Relaxed structures from a DFT study of atomic C adsorbed on Ni-terminated δ-Ni2Si(100) (axes b < a < c)

They can include metastable forms and reference structures, such as a clean host or a free molecule. Learned potentials proposed many of the starting structures, and made any amorphous part.

A slab (CNi48Si24), relaxed in rev-vdW-DF2 with the first 32 atoms held:
73
Lattice="10.2355 0 0 -0.551 10.2207 0 0 0 20" pbc="T T F"
Ni 0.311 1.679 6
Ni 7.85 4.234 6
Ni 5.154 6.789 6
Ni 2.457 9.344 6
Ni 4.737 0.949 6.646
Ni 2.041 3.504 6.646
Ni 9.58 6.059 6.646
Ni 6.883 8.614 6.646
Si 9.008 0.055 6.872
Si 6.311 2.61 6.872
Si 3.615 5.165 6.872
Si 0.918 7.72 6.872
Si 2.542 1.332 7.232
Si -0.155 3.887 7.232
Si 7.384 6.443 7.232
Si 4.687 8.998 7.232
Ni 8.507 2.226 7.459
Ni 5.81 4.782 7.459
Ni 3.114 7.337 7.459
Ni 0.417 9.892 7.459
Ni 6.777 0.401 8.104
Ni 4.081 2.956 8.104
Ni 1.384 5.511 8.104
Ni 8.923 8.067 8.104
Ni 0.762 2.154 8.508
Ni 8.3 4.709 8.508
Ni 5.604 7.264 8.508
Ni 2.907 9.819 8.508
Ni 9.268 0.329 9.154
Ni 6.571 2.884 9.154
Ni 3.874 5.439 9.154
Ni 1.178 7.994 9.154
Si 2.302 3.78 9.328
Si 7.143 8.889 9.338
Si 5.001 1.218 9.357
Si 9.834 6.336 9.357
Si 8.732 2.463 9.784
Si 6.049 5.025 9.771
Si 3.343 7.589 9.77
Si 0.64 10.131 9.784
Ni 2.775 1.585 9.917
Ni 0.085 4.134 9.916
Ni 7.621 6.694 9.939
Ni 4.926 9.248 9.939
Ni 7.207 0.843 10.544
Ni 9.344 8.517 10.544
Ni 4.519 3.384 10.557
Ni 1.79 5.972 10.556
Ni 7.906 4.276 11.023
Ni 2.491 9.404 11.023
Ni 0.322 1.694 11.06
Ni 5.202 6.842 11.056
Ni 4.719 0.935 11.602
Ni 1.981 3.441 11.574
Ni 9.567 6.043 11.602
Ni 6.878 8.611 11.568
Si 3.678 5.232 11.926
Si 2.528 1.249 12.219
Ni 8.455 2.201 12.241
Si 9.998 3.871 12.218
Ni 5.849 4.73 12.22
Ni 3.059 7.375 12.221
Ni 0.39 9.842 12.242
Si 6.225 2.507 12.302
Si 7.366 6.45 12.266
Si 0.818 7.632 12.301
Si 4.693 8.982 12.267
Si 8.398 10.217 12.278
Ni 6.755 0.347 12.926
Ni 3.948 2.956 12.934
Ni 1.392 5.38 12.933
Ni 8.867 8.044 12.926
C 2.717 4.219 13.325

A slab (CNi48Si24), relaxed in rev-vdW-DF2 with the first 32 atoms held:
73
Lattice="10.2355 0 0 -0.551 10.2207 0 0 0 20" pbc="T T F"
Ni 0.311 1.679 6
Ni 7.85 4.234 6
Ni 5.154 6.789 6
Ni 2.457 9.344 6
Ni 4.737 0.949 6.646
Ni 2.041 3.504 6.646
Ni 9.58 6.059 6.646
Ni 6.883 8.614 6.646
Si 9.008 0.055 6.872
Si 6.311 2.61 6.872
Si 3.615 5.165 6.872
Si 0.918 7.72 6.872
Si 2.542 1.332 7.232
Si -0.155 3.887 7.232
Si 7.384 6.443 7.232
Si 4.687 8.998 7.232
Ni 8.507 2.226 7.459
Ni 5.81 4.782 7.459
Ni 3.114 7.337 7.459
Ni 0.417 9.892 7.459
Ni 6.777 0.401 8.104
Ni 4.081 2.956 8.104
Ni 1.384 5.511 8.104
Ni 8.923 8.067 8.104
Ni 0.762 2.154 8.508
Ni 8.3 4.709 8.508
Ni 5.604 7.264 8.508
Ni 2.907 9.819 8.508
Ni 9.268 0.329 9.154
Ni 6.571 2.884 9.154
Ni 3.874 5.439 9.154
Ni 1.178 7.994 9.154
Si 2.302 3.775 9.324
Si 7.139 8.89 9.324
Si 4.996 1.222 9.359
Si 9.857 6.352 9.43
Si 8.735 2.476 9.79
Si 6.048 5.023 9.789
Si 3.33 7.577 9.766
Si 0.646 10.121 9.766
Ni 2.769 1.574 9.937
Ni 0.082 4.144 9.933
Ni 7.627 6.693 9.933
Ni 4.916 9.238 9.937
Ni 7.182 0.856 10.532
Ni 4.513 3.385 10.532
Ni 1.847 5.923 10.545
Ni 9.309 8.551 10.545
Ni 7.933 4.321 11.034
Ni 2.497 9.387 11.011
Ni 0.314 1.618 11.089
Ni 5.093 6.789 11.089
Ni 2.006 3.455 11.536
Ni 6.836 8.577 11.536
Ni 4.71 0.92 11.591
Ni 9.587 6.067 11.671
Si 8.932 0.013 12.163
Ni 8.427 2.224 12.212
Si -0.168 3.819 12.241
Ni 5.813 4.702 12.211
Si 3.578 5.087 12.164
Si 7.316 6.426 12.241
Si 2.497 1.344 12.273
Si 6.2 2.493 12.345
Ni 2.99 7.345 12.318
Si 4.702 8.953 12.273
Ni 0.431 9.77 12.32
C 1.827 8.68 12.619
Ni 6.757 0.328 12.906
Ni 4.009 2.932 12.906
Ni 1.401 5.34 12.95
Ni 8.751 8.073 12.949
Si 0.587 7.369 13.169
